Relaxed structures: Im-3m K(100) on Pm-3n Nb3Au(100)

1 cell of K(100) on 1 of Nb3Au(100), with [010] along [010]; the film is strained by −1.9% and −1.9% in the plane and +3.2% along its normal. The learned potential PET-MAD placed the film on the substrate, for up to three pairs of terminations. DFT then relaxed up to 6 Å on each side of the interface, with the rest of the substrate held and the rest of the film rigid, and the same atoms of each slab alone.

The interface (5 Au, 5 K and 15 Nb atoms), relaxed in r2SCAN+rVV10:
25
Lattice="5.2034 0 0 0 5.2034 0 0 0 38.4" pbc="T T F"
Nb 5.193 2.581 7.285
Au 0.007 5.185 8.322
Nb 2.603 1.326 8.505
Nb 2.607 3.86 8.5
Nb 0.004 2.588 9.709
Nb 1.302 5.195 10.991
Nb 3.904 5.197 10.988
Au 2.605 2.594 11.053
Nb 0 2.602 12.323
Au 0 0 13.624
Nb 2.602 1.301 13.624
Nb 2.602 3.902 13.624
Nb 0.003 2.6 14.914
Au 2.605 2.597 16.139
Nb 1.328 5.198 16.226
Nb 3.882 5.198 16.228
Nb 0.005 2.591 17.559
Nb 2.61 1.306 18.644
Nb 2.61 3.882 18.646
Au 0.008 5.19 18.852
K 0.018 2.576 21.078
K 2.643 5.152 22.395
K 0.084 2.509 25.606
K 2.693 5.104 28.298
K 0.106 2.502 31.123

The slab of Pm-3n Nb3Au(100) alone (5 Au and 15 Nb atoms), relaxed in r2SCAN+rVV10:
20
Lattice="5.2034 0 0 0 5.2034 0 0 0 25.6" pbc="T T F"
Nb 5.193 2.581 7.062
Au 0.007 5.185 8.099
Nb 2.603 1.326 8.283
Nb 2.607 3.86 8.277
Nb 0.004 2.588 9.486
Au 2.605 2.594 10.83
Nb 1.302 5.195 10.768
Nb 3.904 5.197 10.765
Nb 0 2.602 12.101
Au 0 0 13.401
Nb 2.602 1.301 13.401
Nb 2.602 3.902 13.401
Nb 0.001 2.601 14.699
Au 2.603 2.602 15.921
Nb 1.328 0.001 15.998
Nb 3.873 0.001 15.996
Nb 0.002 2.602 17.364
Nb 2.596 1.299 18.418
Nb 2.594 3.905 18.418
Au 5.195 0.001 18.553

The strained slab of Im-3m K(100) alone (5 K atoms), relaxed in r2SCAN+rVV10:
5
Lattice="5.2034 0 0 0 5.2034 0 0 0 25.6" pbc="T T F"
K 0.11 2.444 7.289
K 2.712 5.056 10.107
K 0.105 2.466 12.794
K 2.713 5.061 15.485
K 0.127 2.459 18.311

The interface (5 Au, 5 K and 15 Nb atoms), relaxed in r2SCAN+rVV10:
25
Lattice="5.2034 0 0 0 5.2034 0 0 0 38.4" pbc="T T F"
Au 2.603 2.583 7.243
Nb 1.238 5.186 7.36
Nb 3.96 5.188 7.365
Nb 0.001 2.594 8.382
Nb 2.601 1.298 9.796
Nb 2.598 3.907 9.789
Au 0.001 5.194 9.864
Nb 5.201 2.594 11.045
Nb 1.301 0 12.396
Nb 3.902 0 12.396
Au 2.602 2.602 12.396
Nb 5.202 2.602 13.63
Au 0 5.202 14.912
Nb 2.601 1.279 15.05
Nb 2.601 3.921 15.054
Nb 0.001 2.6 16.289
Nb 1.253 5.202 17.475
Nb 3.953 5.202 17.472
Au 2.603 2.6 17.853
Nb 0.001 2.601 18.741
K 2.608 0.004 20.739
K 0.012 2.61 23.004
K 2.619 0.01 25.911
K 0.024 2.605 28.602
K 2.641 0.003 31.428

The slab of Pm-3n Nb3Au(100) alone (5 Au and 15 Nb atoms), relaxed in r2SCAN+rVV10:
20
Lattice="5.2034 0 0 0 5.2034 0 0 0 25.6" pbc="T T F"
Au 2.603 2.583 7.071
Nb 1.238 5.186 7.187
Nb 3.96 5.188 7.193
Nb 0.001 2.594 8.21
Nb 2.601 1.298 9.623
Nb 2.598 3.907 9.616
Au 0.001 5.194 9.692
Nb 5.201 2.594 10.872
Nb 1.301 0 12.224
Nb 3.902 0 12.224
Au 2.602 2.602 12.224
Nb 0 2.601 13.463
Au 0 0 14.75
Nb 2.602 1.279 14.871
Nb 2.602 3.921 14.876
Nb 0 2.602 16.106
Nb 1.246 0 17.324
Nb 3.957 0 17.325
Au 2.602 2.602 17.611
Nb 5.203 2.603 18.549
